Relaxed point defects in C3Al12N8 (R3m)

Each is one defect in a periodic cell, named by the atoms that it adds and removes. Nearby atoms may have rearranged, and its site needn't be the most stable one. Unless it was free, the lattice is the bulk crystal's, which may come from another functional.

One N vacancy (Al108C27N71), relaxed in r2SCAN:
206
Lattice="4.7711 8.2639 0 4.7711 -8.2639 0 -1.5904 -0.9182 -28.2509" pbc="T T T"
Al 3.181 -5.51 -27.225
Al 1.59 -2.754 -27.225
Al 4.771 -2.754 -27.236
Al 0 0 -27.24
Al 3.18 0 -27.226
Al 6.362 0 -27.226
Al 1.59 2.754 -27.226
Al 4.772 2.755 -27.237
Al 3.181 5.51 -27.226
C 3.182 -5.507 -25.351
C 1.592 -2.755 -25.351
C 4.772 -2.754 -25.363
C -0.001 0 -25.375
C 3.181 -0.001 -25.351
C 6.36 -0.001 -25.351
C 1.59 2.756 -25.351
C 4.772 2.755 -25.37
C 3.18 5.508 -25.351
Al 4.771 -6.436 -24.908
Al 3.188 -3.669 -24.917
Al 6.355 -3.67 -24.917
Al 1.583 -0.914 -24.908
Al 4.771 -0.925 -24.917
Al 7.957 -0.915 -24.908
Al 3.187 1.84 -24.908
Al 6.356 1.84 -24.908
Al 4.772 4.585 -24.908
Al 3.183 -5.516 -23.046
Al 4.771 -2.755 -22.99
Al 1.586 -2.75 -23.046
Al -0.001 -0.001 -23.016
Al 3.174 0.002 -23.045
Al 6.367 0.001 -23.046
Al 1.589 2.748 -23.045
Al 4.772 2.755 -23.021
Al 3.185 5.513 -23.046
C 4.771 -6.427 -22.753
C 1.59 -0.918 -22.753
C 7.951 -0.919 -22.754
C 3.181 1.837 -22.752
C 6.362 1.836 -22.752
C 4.771 4.591 -22.752
C 3.178 -3.675 -22.73
C 6.363 -3.675 -22.73
C 4.77 -0.916 -22.73
Al 4.771 -6.431 -20.778
Al 3.083 -3.729 -20.788
Al 6.458 -3.729 -20.788
Al 1.587 -0.916 -20.778
Al 7.954 -0.917 -20.778
Al 4.771 -0.806 -20.788
Al 3.183 1.838 -20.776
Al 6.359 1.838 -20.777
Al 4.771 4.588 -20.777
N 0 0 -20.153
N 4.771 2.755 -20.151
N 3.18 -5.516 -20.141
N 1.584 -2.752 -20.141
N 3.175 0.003 -20.141
N 6.366 0.003 -20.141
N 1.591 2.748 -20.141
N 3.186 5.512 -20.141
Al 3.181 -5.517 -18.259
Al 1.584 -2.75 -18.259
Al 4.771 -2.755 -18.267
Al 0 0 -18.27
Al 3.174 0.003 -18.259
Al 6.368 0.003 -18.259
Al 1.589 2.747 -18.259
Al 4.771 2.755 -18.267
Al 3.186 5.513 -18.259
N 4.771 -6.429 -17.676
N 3.185 -3.67 -17.69
N 6.356 -3.67 -17.69
N 1.589 -0.918 -17.676
N 4.771 -0.924 -17.69
N 7.953 -0.918 -17.676
N 3.181 1.837 -17.674
N 6.361 1.837 -17.675
N 4.771 4.59 -17.675
Al 4.771 -6.429 -15.788
Al 3.182 -3.672 -15.789
Al 6.359 -3.672 -15.789
Al 1.589 -0.918 -15.788
Al 4.771 -0.921 -15.789
Al 7.953 -0.918 -15.788
Al 3.182 1.837 -15.787
Al 6.36 1.837 -15.787
Al 4.771 4.589 -15.787
N 3.181 -5.507 -15.21
N 1.592 -2.756 -15.21
N 4.771 -2.755 -15.21
N 0 0 -15.205
N 3.182 -0.001 -15.21
N 6.36 -0.001 -15.21
N 1.59 2.757 -15.21
N 4.771 2.754 -15.204
N 3.179 5.508 -15.21
Al 3.181 -5.509 -13.317
Al 1.591 -2.755 -13.317
Al 4.771 -2.755 -13.316
Al 0 0 -13.315
Al 3.181 0 -13.317
Al 6.361 0 -13.317
Al 1.59 2.755 -13.317
Al 4.771 2.755 -13.315
Al 3.18 5.509 -13.317
N 4.771 -6.427 -12.737
N 3.181 -3.673 -12.737
N 6.361 -3.673 -12.737
N 1.591 -0.919 -12.737
N 4.771 -0.919 -12.737
N 7.951 -0.919 -12.737
N 3.18 1.836 -12.737
N 6.362 1.836 -12.737
N 4.771 4.592 -12.737
Al 4.771 -6.427 -10.846
Al 3.181 -3.673 -10.846
Al 6.361 -3.673 -10.846
Al 1.591 -0.918 -10.846
Al 4.771 -0.918 -10.846
Al 7.952 -0.918 -10.846
Al 3.18 1.836 -10.846
Al 6.362 1.836 -10.846
Al 4.771 4.591 -10.846
N 3.181 -5.509 -10.266
N 1.59 -2.755 -10.266
N 4.771 -2.755 -10.266
N 0 0 -10.267
N 3.181 0 -10.266
N 6.361 0 -10.266
N 1.59 2.755 -10.266
N 4.771 2.755 -10.267
N 3.181 5.509 -10.266
Al 3.181 -5.509 -8.375
Al 1.591 -2.755 -8.375
Al 4.771 -2.755 -8.375
Al 0 0 -8.375
Al 3.181 0 -8.374
Al 6.362 0 -8.375
Al 1.591 2.755 -8.374
Al 4.771 2.755 -8.375
Al 3.181 5.509 -8.375
N 4.771 -6.427 -7.795
N 3.181 -3.673 -7.795
N 6.362 -3.673 -7.795
N 1.591 -0.918 -7.795
N 4.771 -0.918 -7.795
N 7.952 -0.918 -7.795
N 3.181 1.837 -7.795
N 6.362 1.837 -7.795
N 4.771 4.591 -7.795
Al 4.771 -6.427 -5.903
Al 3.181 -3.673 -5.903
Al 6.362 -3.673 -5.903
Al 1.591 -0.918 -5.903
Al 4.771 -0.918 -5.903
Al 7.952 -0.918 -5.903
Al 3.181 1.837 -5.903
Al 6.362 1.837 -5.903
Al 4.772 4.591 -5.903
N 3.181 -5.509 -5.324
N 1.591 -2.754 -5.324
N 4.771 -2.754 -5.324
N 0 0 -5.324
N 3.181 0 -5.324
N 6.362 0 -5.324
N 1.591 2.755 -5.324
N 4.772 2.755 -5.323
N 3.181 5.509 -5.324
Al 3.181 -5.509 -3.431
Al 1.591 -2.754 -3.431
Al 4.772 -2.754 -3.431
Al 0 0 -3.431
Al 3.181 0 -3.431
Al 6.362 0 -3.431
Al 1.591 2.755 -3.431
Al 4.772 2.755 -3.431
Al 3.181 5.51 -3.431
N 4.772 -6.427 -2.858
N 3.181 -3.673 -2.857
N 6.362 -3.672 -2.858
N 1.591 -0.918 -2.858
N 4.772 -0.918 -2.858
N 7.952 -0.918 -2.858
N 3.181 1.837 -2.858
N 6.362 1.837 -2.857
N 4.772 4.591 -2.857
Al 4.77 -6.427 -0.968
Al 3.183 -3.672 -0.967
Al 6.362 -3.674 -0.968
Al 1.591 -0.92 -0.968
Al 4.77 -0.917 -0.968
Al 7.953 -0.918 -0.968
Al 3.183 1.838 -0.969
Al 6.362 1.835 -0.967
Al 4.77 4.592 -0.967
C 3.182 -5.509 -0.084
C 1.591 -2.753 -0.084
C 4.772 -2.754 -0.083
C -0.001 -0.001 -0.086
C 3.182 0 -0.086
C 6.362 0.001 -0.083
C 1.591 2.756 -0.086
C 4.771 2.754 -0.084
C 3.181 5.509 -0.083
